Relaxed structures from a DFT study of these cases:
- a Si dangling bond (backed by three N) with added S near the interface of SiO2 on Si3N4
- a Si dangling bond (backed by three N) near the interface of SiO2 on Si3N4

They can include metastable forms and reference structures, such as a clean host or a free molecule. Learned potentials proposed many of the starting structures, and made any amorphous part.

A periodic cell (H10N81O75SSi97, charge +1), relaxed in r2SCAN:
264
Lattice="11.3 0 0 0 11.3 0 0.0291 0.0511 25.4063" pbc="T T T"
O 6.297 10.161 0.126
Si 6.868 8.64 0.218
N 1.787 6.474 0.32
Si 3.209 9.748 0.288
O 10.504 10.598 0.309
O 8.996 5.905 0.363
N 10.718 7.877 0.415
Si 9.628 2.265 0.677
O 4.991 5.939 0.782
N 4.182 8.379 0.79
O 11.083 2.955 0.93
N 1.672 9.278 0.862
Si 1.154 2.025 1.046
Si 6.122 4.816 1.074
N 3.772 11.161 1.081
N 8.304 3.11 1.297
Si 3.481 3.837 1.31
Si 5.507 10.928 1.272
Si 10.009 6.63 1.391
N 6.269 1.051 1.623
O 2.552 2.553 1.673
N 5.089 3.526 1.725
N 9.263 0.877 1.822
N 6.626 7.98 1.808
Si 1.524 6.139 1.939
Si 10.618 11.134 1.868
N 11.2 5.52 1.996
Si 7.778 1.605 2.079
N 0.674 0.893 2.211
N 2.719 4.978 2.32
Si 5.025 8.426 2.345
N 7.106 5.299 2.429
Si 1.3 9.203 2.556
Si 5.52 2.171 2.725
Si 8.03 3.908 2.799
N 5.2 10.061 2.79
Si 7.393 6.947 2.929
N 9.151 7.127 2.89
H 10.267 9.059 2.915
N 10.978 9.782 2.85
Si 3.753 11.025 2.874
N 1.471 7.551 3.055
N 7.078 2.559 3.426
Si 10.976 4.633 3.446
H 3.641 6.864 3.431
N 2.375 10.192 3.51
N 4.305 1.271 3.63
N 0.873 3.443 3.738
N 9.486 3.867 3.749
N 4.396 7.492 3.662
Si 0.703 1.712 3.811
Si 2.383 4.251 3.825
H 9.718 1.893 4.058
N 10.455 1.323 4.442
Si 9.657 6.745 4.523
N 11.157 6.01 4.649
N 6.822 7.407 4.563
N 2.409 5.673 4.719
Si 1.345 6.931 4.694
N 1.948 1.162 4.898
N 3.441 3.533 4.97
Si 3.52 1.87 5.088
N 8.436 5.582 5.118
Si 5.236 7.23 5.129
Si 1.877 10.737 5.084
H 7.436 2.459 5.231
Si 9.014 4.05 5.454
N 0.308 10.458 5.677
Si 10.266 0.362 5.775
N 9.265 7.804 5.848
Si 3.312 4.988 5.931
Si 7.774 6.877 5.905
N 8.072 2.734 5.997
N 4.858 5.688 6.01
N 1.865 7.717 6.182
N 3.046 10.171 6.248
N 8.909 10.731 6.278
H 10.87 4.996 6.378
H 5.535 10.694 6.437
N 5.065 8.302 6.527
N 4.157 1.552 6.682
N 10.143 4.357 6.691
Si 3.361 8.55 6.773
Si 9.281 9.126 6.872
Si 4.259 11.153 6.974
N 10.722 0.929 7.312
N 2.265 5.163 7.353
Si 5.779 5.293 7.418
N 6.996 6.573 7.385
Si 0.347 10.701 7.374
Si 7.428 2.516 7.569
N 6.029 3.56 7.644
Si 1.867 6.81 7.689
N 7.688 9.19 7.735
Si 6.322 8.159 7.834
Si 7.966 10.925 7.751
N 6.784 0.897 7.929
N 10.749 9.336 7.944
Si 4.637 2.561 8.082
N 1.605 0.266 8.176
Si 10.17 3.819 8.256
N 3.182 7.701 8.303
N 0.48 3.247 8.443
Si 0.486 1.538 8.459
N 8.878 2.781 8.593
Si 1.943 4.092 8.635
H 10.067 6.037 8.713
N 4.192 10.862 8.706
N 4.887 5.544 8.842
N 3.2 3.055 8.875
N 0.632 6.999 8.9
Si 5.644 0.39 9.245
N 8.86 11.197 9.196
Si 0.239 8.653 9.275
Si 4.302 7.026 9.431
N 5.611 8.162 9.444
Si 2.575 10.989 9.449
N 10.073 5.341 9.464
Si 9.371 1.483 9.641
H 5.29 4.999 9.598
N 5.071 1.881 9.707
N 1.663 9.565 9.875
N 11.055 1.276 10.011
N 1.744 4.864 10.173
Si 0.396 5.869 10.222
N 6.452 10.66 10.296
Si 3.539 2.289 10.428
S 8.696 6.041 10.485
N 2.389 0.987 10.703
Si 8.037 11.175 10.693
Si 5.854 9.145 10.826
N 10.881 8.6 10.864
N 8.408 1.572 11.03
N 3.88 6.504 11.03
Si 0.625 0.848 11.41
Si 2.977 5.024 11.377
Si 1.151 9.189 11.476
N 3.662 3.46 11.717
Si 10.002 7.385 11.712
N 11.269 6.204 11.854
O 7.047 8.722 11.885
N 4.465 9.183 11.904
N 8.704 10.728 12.241
Si 3.78 7.646 12.318
N 0.905 10.644 12.291
N 2.043 8.007 12.398
Si 9.073 1.149 12.53
N 10.771 1.586 12.624
O 2.297 5.413 12.813
O 5.579 4.72 12.925
Si 1.214 6.604 12.983
Si 7.415 9.912 12.992
N 6.084 11.051 13.031
N 9.532 8.065 13.193
H 9.952 8.995 13.205
Si 4.524 3.507 13.271
Si 4.597 10.248 13.319
O 3.239 11.12 13.511
O 5.415 2.218 13.6
O 8.05 1.603 13.723
N 4.649 7.051 13.75
Si 1.682 10.727 13.816
Si 5.98 5.931 13.919
O 7.437 6.691 13.868
Si 6.51 1.12 13.98
Si 0.118 1.886 14.159
O 1.226 3.054 14.174
O 0.845 6.865 14.539
Si 8.395 7.881 14.482
O 0.891 0.542 14.638
O 3.613 3.719 14.633
N 7.561 9.387 14.626
O 1.533 9.4 14.689
N 4.837 9.541 14.896
O 10.282 2.228 15.23
Si 4.513 7.911 15.249
O 6.156 5.137 15.329
Si 2.256 3.262 15.431
O 6.396 0.491 15.483
Si 1.534 8.008 15.493
Si 6.286 10.152 15.642
O 3.054 7.606 15.852
O 9.163 7.705 15.884
O 2.431 1.838 16.237
O 5.652 7.399 16.309
O 1.53 4.331 16.461
Si 6.33 5.961 16.712
Si 10.252 1.993 16.827
O 10.514 5.755 16.816
O 0.809 8.221 16.904
O 8.751 1.552 17.146
Si 9.321 6.77 17.201
O 6.159 9.924 17.248
O 0.086 0.94 17.262
O 7.836 6.094 17.293
Si 1.693 0.875 17.378
Si 0.225 4.648 17.424
O 1.976 10.554 17.481
O 10.606 3.343 17.61
O 5.473 5.151 17.77
Si 1.217 9.245 18.116
O 4.675 2.795 18.352
Si 7.968 1.784 18.533
O 7.271 3.248 18.57
O 9.67 7.518 18.609
Si 5.831 10.759 18.614
O 4.377 0.158 18.736
O 6.835 0.69 18.683
O 2.259 1.566 18.732
Si 5.796 3.906 18.736
O 11.091 9.711 18.733
O 0.616 5.131 18.901
Si 3.83 1.64 19.119
O 2.092 8.39 19.204
Si 9.97 8.842 19.524
O 9.049 1.496 19.69
O 8.549 9.569 19.747
O 6.023 9.836 19.937
O 5.734 4.592 20.19
O 3.84 6.546 20.205
Si 0.749 4.973 20.506
Si 2.516 7.46 20.487
O 3.939 2.107 20.661
O 1.847 3.802 20.713
Si 7.37 9.839 20.846
O 1.326 6.436 20.956
O 10.591 8.73 21.033
Si 4.838 5.597 21.087
Si 8.969 0.989 21.225
O 10.659 4.542 21.284
Si 3.139 3.232 21.503
O 7.667 11.322 21.48
O 10.242 0.059 21.578
O 2.907 8.453 21.718
O 8.956 2.405 22.019
O 3.987 4.535 21.978
O 5.798 6.522 21.974
O 7.281 8.705 22
Si 10.838 9.953 22.106
O 1.119 10.257 22.326
Si 10.039 3.544 22.448
O 2.657 2.438 22.801
Si 6.815 7.399 22.862
Si 2.192 9.215 22.941
O 11.276 2.663 22.987
O 8.098 6.487 23.274
O 10.133 9.468 23.476
Si 1.401 2.921 23.661
O 9.332 4.319 23.692
O 1.445 4.604 23.731
O 1.276 8.157 23.772
O 3.672 6.548 23.985
O 3.213 9.85 24.045
Si 8.332 5.361 24.427
N 6.109 7.794 24.376
Si 2.535 5.5 24.553
H 9.523 1.827 24.715
O 1.501 1.87 24.898
O 6.917 4.769 25.015
Si 4.698 7.175 25.111
Si 9.96 9.28 25.064
O 3.357 4.241 25.169
O 8.441 8.899 25.337
Si 1.073 7.999 25.361

A periodic cell (H10N81O75SSi97, charge +1), relaxed in r2SCAN:
264
Lattice="11.3 0 0 0 11.3 0 0.0291 0.0511 25.4063" pbc="T T T"
O 6.295 10.162 0.126
Si 6.866 8.641 0.22
N 1.783 6.473 0.325
Si 3.208 9.747 0.291
O 10.503 10.598 0.308
O 8.997 5.904 0.359
N 10.715 7.876 0.414
Si 9.626 2.269 0.683
O 4.993 5.937 0.781
N 4.179 8.377 0.792
O 11.083 2.956 0.93
N 1.67 9.277 0.865
Si 1.153 2.025 1.046
Si 6.124 4.813 1.075
N 3.77 11.161 1.081
N 8.306 3.115 1.309
Si 3.479 3.839 1.314
Si 5.507 10.93 1.274
Si 10.006 6.628 1.391
N 6.27 1.052 1.625
O 2.552 2.552 1.673
N 5.088 3.526 1.725
N 9.261 0.878 1.82
N 6.622 7.981 1.808
Si 1.519 6.138 1.945
Si 10.617 11.135 1.869
N 11.195 5.517 2.002
Si 7.778 1.608 2.085
N 0.675 0.891 2.21
N 2.716 4.978 2.324
Si 5.022 8.427 2.347
N 7.104 5.3 2.431
Si 1.297 9.201 2.56
Si 5.518 2.171 2.726
Si 8.03 3.91 2.815
N 10.976 9.782 2.85
N 5.197 10.062 2.791
Si 7.388 6.947 2.93
N 9.146 7.133 2.882
H 10.263 9.062 2.917
Si 3.75 11.026 2.874
N 1.465 7.55 3.062
N 7.074 2.559 3.431
H 3.626 6.875 3.433
Si 10.972 4.629 3.455
N 2.374 10.19 3.51
N 4.302 1.271 3.628
N 0.872 3.44 3.74
N 4.389 7.493 3.662
Si 0.702 1.709 3.813
N 9.486 3.862 3.765
Si 2.379 4.251 3.83
H 9.729 1.921 4.084
N 10.454 1.315 4.439
Si 9.649 6.747 4.512
N 6.813 7.417 4.564
N 2.402 5.673 4.725
N 11.146 6.009 4.651
Si 1.333 6.927 4.703
N 1.948 1.158 4.899
N 3.437 3.532 4.974
Si 3.518 1.869 5.087
N 8.419 5.586 5.092
Si 5.229 7.229 5.128
Si 1.875 10.733 5.085
H 7.457 2.457 5.217
Si 9.016 4.067 5.479
N 0.306 10.451 5.676
Si 10.263 0.353 5.771
N 9.259 7.804 5.837
Si 3.309 4.988 5.936
Si 7.77 6.878 5.899
N 8.084 2.731 5.99
N 4.858 5.685 6.004
N 1.846 7.707 6.199
N 3.04 10.16 6.251
N 8.908 10.717 6.275
H 5.536 10.684 6.424
H 10.736 5.157 6.471
N 5.049 8.293 6.535
N 4.162 1.543 6.676
N 10.072 4.443 6.756
Si 3.342 8.538 6.783
Si 9.284 9.114 6.871
Si 4.261 11.143 6.965
N 10.711 0.913 7.311
N 2.277 5.16 7.361
Si 5.781 5.287 7.41
N 6.993 6.574 7.381
Si 0.343 10.695 7.374
Si 7.444 2.513 7.562
N 6.037 3.556 7.638
Si 1.841 6.791 7.708
N 7.69 9.182 7.743
Si 7.972 10.919 7.748
Si 6.315 8.158 7.825
N 6.789 0.89 7.922
N 10.754 9.321 7.942
Si 4.648 2.555 8.072
N 1.601 0.267 8.169
Si 10.168 3.878 8.318
N 3.161 7.692 8.316
Si 0.482 1.547 8.437
N 0.49 3.244 8.39
N 8.88 2.777 8.58
Si 1.946 4.075 8.627
N 4.197 10.859 8.699
N 4.892 5.543 8.836
N 3.215 3.052 8.87
N 0.596 6.956 8.928
Si 5.65 0.388 9.234
N 8.865 11.197 9.196
Si 0.249 8.621 9.26
Si 4.298 7.02 9.427
N 5.61 8.156 9.443
Si 2.577 10.991 9.434
Si 9.376 1.492 9.628
H 5.268 4.976 9.588
N 5.084 1.878 9.704
N 10.164 5.008 9.715
N 1.671 9.557 9.861
N 11.06 1.289 10.001
N 1.758 4.839 10.178
Si 0.36 5.78 10.223
S 8.843 5.913 10.268
N 6.454 10.662 10.295
Si 3.551 2.287 10.42
N 2.399 0.986 10.696
Si 8.04 11.18 10.686
Si 5.85 9.149 10.818
N 10.884 8.631 10.853
N 8.415 1.575 11.03
N 3.892 6.498 11.032
Si 0.635 0.857 11.393
Si 2.984 5.019 11.37
H 8.467 5.193 11.362
Si 1.174 9.201 11.462
N 3.681 3.46 11.714
Si 10.096 7.442 11.752
N 11.264 6.207 11.88
O 7.044 8.724 11.882
N 4.466 9.187 11.904
N 8.702 10.725 12.241
Si 3.788 7.645 12.312
N 0.917 10.65 12.281
N 2.049 8.006 12.389
Si 9.083 1.146 12.526
N 10.777 1.585 12.62
O 2.306 5.411 12.81
O 5.602 4.724 12.923
Si 1.232 6.605 12.99
Si 7.398 9.922 12.984
N 6.079 11.062 13.029
H 9.802 9.089 13.106
N 9.542 8.101 13.193
Si 4.535 3.511 13.266
Si 4.593 10.255 13.317
O 3.241 11.133 13.511
O 5.432 2.23 13.608
O 8.059 1.603 13.72
O 7.456 6.684 13.848
N 4.657 7.054 13.751
Si 1.684 10.732 13.811
Si 5.986 5.938 13.921
Si 6.519 1.125 13.982
Si 0.124 1.886 14.155
O 1.238 3.048 14.165
O 0.862 6.868 14.544
Si 8.393 7.888 14.48
O 0.887 0.537 14.638
O 3.622 3.726 14.627
N 7.556 9.387 14.617
O 1.553 9.402 14.682
N 4.837 9.546 14.893
O 10.29 2.239 15.224
Si 4.519 7.917 15.249
O 6.173 5.145 15.329
Si 2.265 3.263 15.423
O 6.405 0.493 15.482
Si 1.545 8.016 15.496
Si 6.285 10.156 15.642
O 3.064 7.609 15.86
O 9.166 7.7 15.874
O 2.44 1.839 16.23
O 5.665 7.405 16.303
O 1.535 4.331 16.452
Si 6.34 5.967 16.715
Si 10.257 2.001 16.822
O 10.524 5.76 16.811
O 0.813 8.232 16.902
O 8.756 1.561 17.14
Si 9.33 6.773 17.2
O 6.158 9.926 17.246
O 0.092 0.948 17.256
O 7.845 6.099 17.296
Si 1.699 0.881 17.374
Si 0.234 4.652 17.42
O 1.98 10.56 17.48
O 10.609 3.35 17.606
O 5.479 5.155 17.768
Si 1.22 9.253 18.119
O 4.68 2.801 18.351
Si 7.973 1.787 18.529
O 7.275 3.251 18.57
O 9.679 7.526 18.602
Si 5.834 10.763 18.613
O 4.381 0.165 18.734
O 6.84 0.692 18.672
O 2.264 1.575 18.726
Si 5.801 3.91 18.738
O 11.094 9.719 18.733
O 0.625 5.134 18.896
Si 3.833 1.647 19.119
O 2.095 8.396 19.203
Si 9.974 8.848 19.524
O 9.054 1.493 19.684
O 8.549 9.568 19.745
O 6.026 9.84 19.934
O 5.738 4.599 20.189
O 3.839 6.549 20.203
Si 0.752 4.976 20.503
Si 2.517 7.464 20.487
O 3.941 2.112 20.66
O 1.851 3.805 20.709
Si 7.372 9.84 20.846
O 1.325 6.44 20.953
O 10.594 8.732 21.032
Si 4.838 5.601 21.087
Si 8.973 0.99 21.222
O 10.661 4.543 21.277
Si 3.14 3.235 21.504
O 7.669 11.325 21.475
O 10.243 0.058 21.577
O 2.906 8.455 21.719
O 8.959 2.408 22.01
O 3.99 4.537 21.977
O 5.796 6.53 21.972
O 7.281 8.708 22
Si 10.839 9.953 22.109
O 1.12 10.257 22.328
Si 10.041 3.547 22.444
O 2.657 2.441 22.8
Si 6.814 7.403 22.865
Si 2.192 9.214 22.945
O 11.278 2.666 22.982
O 8.095 6.488 23.272
O 10.132 9.468 23.476
Si 1.401 2.923 23.663
O 9.331 4.323 23.685
O 1.445 4.607 23.729
O 1.275 8.156 23.774
O 3.669 6.548 23.988
O 3.212 9.85 24.048
Si 8.33 5.361 24.425
N 6.106 7.796 24.376
Si 2.532 5.502 24.558
H 9.516 1.839 24.719
O 1.5 1.872 24.897
O 6.918 4.766 25.014
Si 4.697 7.174 25.114
Si 9.958 9.279 25.066
O 3.353 4.241 25.172
O 8.438 8.899 25.335
Si 1.071 7.998 25.364

A periodic cell (H10N81O75SSi97, net moment 1 μB), relaxed in r2SCAN:
264
Lattice="11.3 0 0 0 11.3 0 0.0291 0.0511 25.4063" pbc="T T T"
O 6.298 10.152 0.127
Si 6.867 8.632 0.23
N 1.79 6.474 0.33
Si 3.209 9.738 0.298
O 10.502 10.594 0.307
O 8.996 5.904 0.358
N 10.714 7.869 0.413
Si 9.627 2.259 0.672
O 4.989 5.933 0.779
N 4.182 8.373 0.802
O 11.081 2.951 0.921
N 1.669 9.272 0.863
Si 1.15 2.019 1.044
Si 6.12 4.809 1.071
N 3.771 11.155 1.077
N 8.3 3.106 1.278
Si 3.474 3.834 1.312
Si 5.505 10.921 1.271
Si 10.007 6.622 1.398
N 6.262 1.049 1.605
O 2.553 2.542 1.659
N 5.084 3.522 1.714
N 9.257 0.873 1.811
N 6.625 7.973 1.816
Si 10.616 11.13 1.87
N 11.201 5.511 1.989
Si 1.523 6.135 1.952
Si 7.771 1.604 2.063
N 0.672 0.886 2.205
N 2.713 4.967 2.327
N 7.106 5.291 2.419
Si 5.027 8.422 2.363
Si 1.299 9.194 2.562
Si 5.514 2.166 2.715
Si 8.034 3.902 2.79
N 10.976 9.774 2.841
N 5.202 10.062 2.789
Si 7.391 6.934 2.941
N 9.148 7.116 2.888
H 10.263 9.058 2.937
Si 3.752 11.025 2.874
N 1.472 7.545 3.064
N 7.072 2.556 3.4
Si 10.977 4.618 3.443
H 3.618 6.892 3.456
N 2.38 10.184 3.498
N 4.301 1.272 3.623
N 0.875 3.427 3.732
N 9.489 3.849 3.726
N 4.4 7.489 3.676
Si 0.704 1.696 3.82
Si 2.381 4.244 3.841
H 9.716 1.856 4.085
N 10.461 1.278 4.441
Si 9.654 6.724 4.526
N 11.157 5.997 4.632
N 6.821 7.385 4.571
N 2.412 5.67 4.726
Si 1.338 6.92 4.716
N 1.953 1.139 4.896
N 3.43 3.523 4.986
Si 3.519 1.86 5.099
N 8.435 5.556 5.104
Si 5.237 7.209 5.149
Si 1.89 10.711 5.086
H 7.41 2.462 5.188
Si 9.026 4.021 5.447
N 0.325 10.394 5.659
Si 10.282 0.3 5.772
N 9.263 7.779 5.843
N 8.061 2.707 5.945
Si 7.78 6.846 5.913
Si 3.302 4.985 5.956
N 4.861 5.665 6.015
N 1.843 7.697 6.208
N 3.069 10.138 6.227
N 8.918 10.677 6.272
H 10.837 5.016 6.376
H 5.55 10.671 6.403
N 5.057 8.275 6.547
N 4.173 1.529 6.676
N 10.166 4.309 6.653
Si 3.347 8.518 6.79
Si 9.291 9.079 6.895
Si 4.28 11.125 6.959
N 10.748 0.841 7.301
N 2.269 5.162 7.368
Si 5.79 5.269 7.426
N 6.996 6.557 7.387
Si 0.363 10.624 7.366
Si 7.469 2.482 7.537
N 6.063 3.54 7.639
Si 1.817 6.788 7.739
Si 6.322 8.139 7.847
N 7.696 9.16 7.751
Si 7.985 10.897 7.75
N 6.795 0.863 7.907
N 10.758 9.281 7.953
N 1.634 0.184 8.149
Si 4.677 2.546 8.08
Si 10.257 3.781 8.236
N 0.596 3.131 8.273
N 3.158 7.684 8.32
Si 0.532 1.466 8.417
N 8.929 2.696 8.481
Si 1.961 4.058 8.633
N 4.219 10.838 8.691
N 4.905 5.546 8.849
N 3.27 3.079 8.878
N 0.581 6.952 8.951
Si 5.667 0.369 9.229
N 8.878 11.175 9.193
Si 0.237 8.602 9.306
Si 4.297 7.021 9.439
Si 2.601 10.955 9.44
N 5.603 8.166 9.456
Si 9.4 1.478 9.598
N 10.364 4.709 9.645
H 5.29 4.994 9.608
N 5.106 1.858 9.704
N 1.69 9.54 9.883
N 11.085 1.255 9.977
N 1.758 4.833 10.17
Si 0.286 5.724 10.207
N 6.47 10.656 10.3
Si 3.577 2.293 10.416
S 8.497 6.561 10.551
N 2.42 0.987 10.672
Si 8.055 11.186 10.681
Si 5.857 9.152 10.84
N 10.893 8.669 10.9
N 8.434 1.588 10.994
N 3.884 6.509 11.041
H 8.658 5.366 11.149
Si 0.652 0.86 11.379
Si 2.966 5.024 11.361
Si 1.17 9.207 11.48
N 3.696 3.471 11.715
Si 10.019 7.479 11.766
N 11.224 6.232 11.862
O 7.026 8.761 11.938
N 4.461 9.203 11.913
N 8.709 10.759 12.239
Si 3.775 7.658 12.32
N 0.944 10.674 12.289
N 2.047 8.018 12.415
Si 9.089 1.176 12.5
N 10.789 1.602 12.603
O 2.283 5.417 12.798
O 5.615 4.756 12.929
Si 1.194 6.606 12.96
Si 7.429 9.956 13.005
N 6.089 11.089 13.043
Si 4.546 3.545 13.261
N 9.602 8.142 13.285
Si 4.609 10.271 13.321
H 10.099 9.024 13.391
O 3.258 11.151 13.537
O 5.438 2.265 13.621
O 8.065 1.638 13.699
N 4.666 7.074 13.758
Si 1.698 10.754 13.814
Si 6.01 5.974 13.918
O 7.465 6.75 13.91
Si 6.527 1.158 13.979
Si 0.127 1.901 14.137
O 1.231 3.073 14.168
O 0.862 6.872 14.536
Si 8.422 7.947 14.515
O 0.901 0.565 14.64
O 3.623 3.753 14.625
N 7.581 9.449 14.649
O 1.534 9.428 14.693
N 4.855 9.567 14.903
O 10.287 2.238 15.212
O 6.183 5.168 15.328
Si 4.529 7.938 15.251
Si 2.266 3.289 15.413
O 6.411 0.537 15.49
Si 1.545 8.023 15.474
Si 6.299 10.196 15.641
O 3.067 7.639 15.854
O 9.147 7.773 15.947
O 2.444 1.868 16.233
O 5.655 7.421 16.329
O 1.533 4.352 16.45
Si 6.342 5.985 16.712
Si 10.257 2.013 16.807
O 10.515 5.786 16.813
O 0.82 8.237 16.893
O 8.76 1.565 17.145
Si 9.322 6.795 17.221
O 0.095 0.97 17.261
O 7.843 6.108 17.316
O 6.173 9.958 17.25
Si 1.702 0.9 17.363
Si 0.225 4.67 17.405
O 1.978 10.577 17.478
O 10.597 3.37 17.585
O 5.485 5.159 17.764
Si 1.222 9.261 18.101
O 4.693 2.806 18.356
Si 7.984 1.798 18.534
O 7.289 3.263 18.581
O 9.685 7.513 18.644
Si 5.843 10.778 18.617
O 4.387 0.172 18.745
O 6.845 0.712 18.701
O 2.27 1.584 18.723
Si 5.811 3.92 18.734
O 11.096 9.72 18.729
O 0.617 5.136 18.89
Si 3.838 1.656 19.117
O 2.096 8.409 19.197
Si 9.986 8.851 19.533
O 9.067 1.498 19.689
O 8.563 9.577 19.76
O 6.035 9.85 19.937
O 5.74 4.61 20.188
O 3.839 6.56 20.199
Si 0.747 4.984 20.493
Si 2.513 7.474 20.477
O 3.939 2.123 20.66
O 1.845 3.814 20.709
O 1.323 6.448 20.941
Si 7.378 9.847 20.851
O 10.612 8.745 21.039
Si 4.838 5.612 21.081
Si 8.979 0.996 21.225
O 10.658 4.554 21.273
Si 3.137 3.247 21.5
O 7.677 11.331 21.483
O 10.251 0.069 21.59
O 2.899 8.46 21.716
O 8.959 2.416 22.012
O 3.986 4.55 21.97
O 5.794 6.54 21.97
O 7.28 8.715 22.007
Si 10.845 9.962 22.12
O 1.124 10.266 22.35
Si 10.042 3.556 22.442
O 2.658 2.453 22.799
Si 6.812 7.407 22.868
O 11.28 2.675 22.974
Si 2.192 9.21 22.951
O 8.094 6.49 23.269
O 10.129 9.467 23.479
Si 1.4 2.93 23.663
O 9.331 4.329 23.683
O 1.442 4.614 23.73
O 1.273 8.149 23.775
O 3.669 6.55 23.988
O 3.22 9.835 24.052
Si 8.328 5.364 24.426
N 6.106 7.792 24.382
Si 2.532 5.505 24.561
H 9.53 1.823 24.708
O 1.494 1.871 24.89
O 6.912 4.77 25.005
Si 4.695 7.174 25.119
Si 9.958 9.273 25.07
O 3.349 4.24 25.169
O 8.438 8.891 25.335
Si 1.07 7.993 25.367
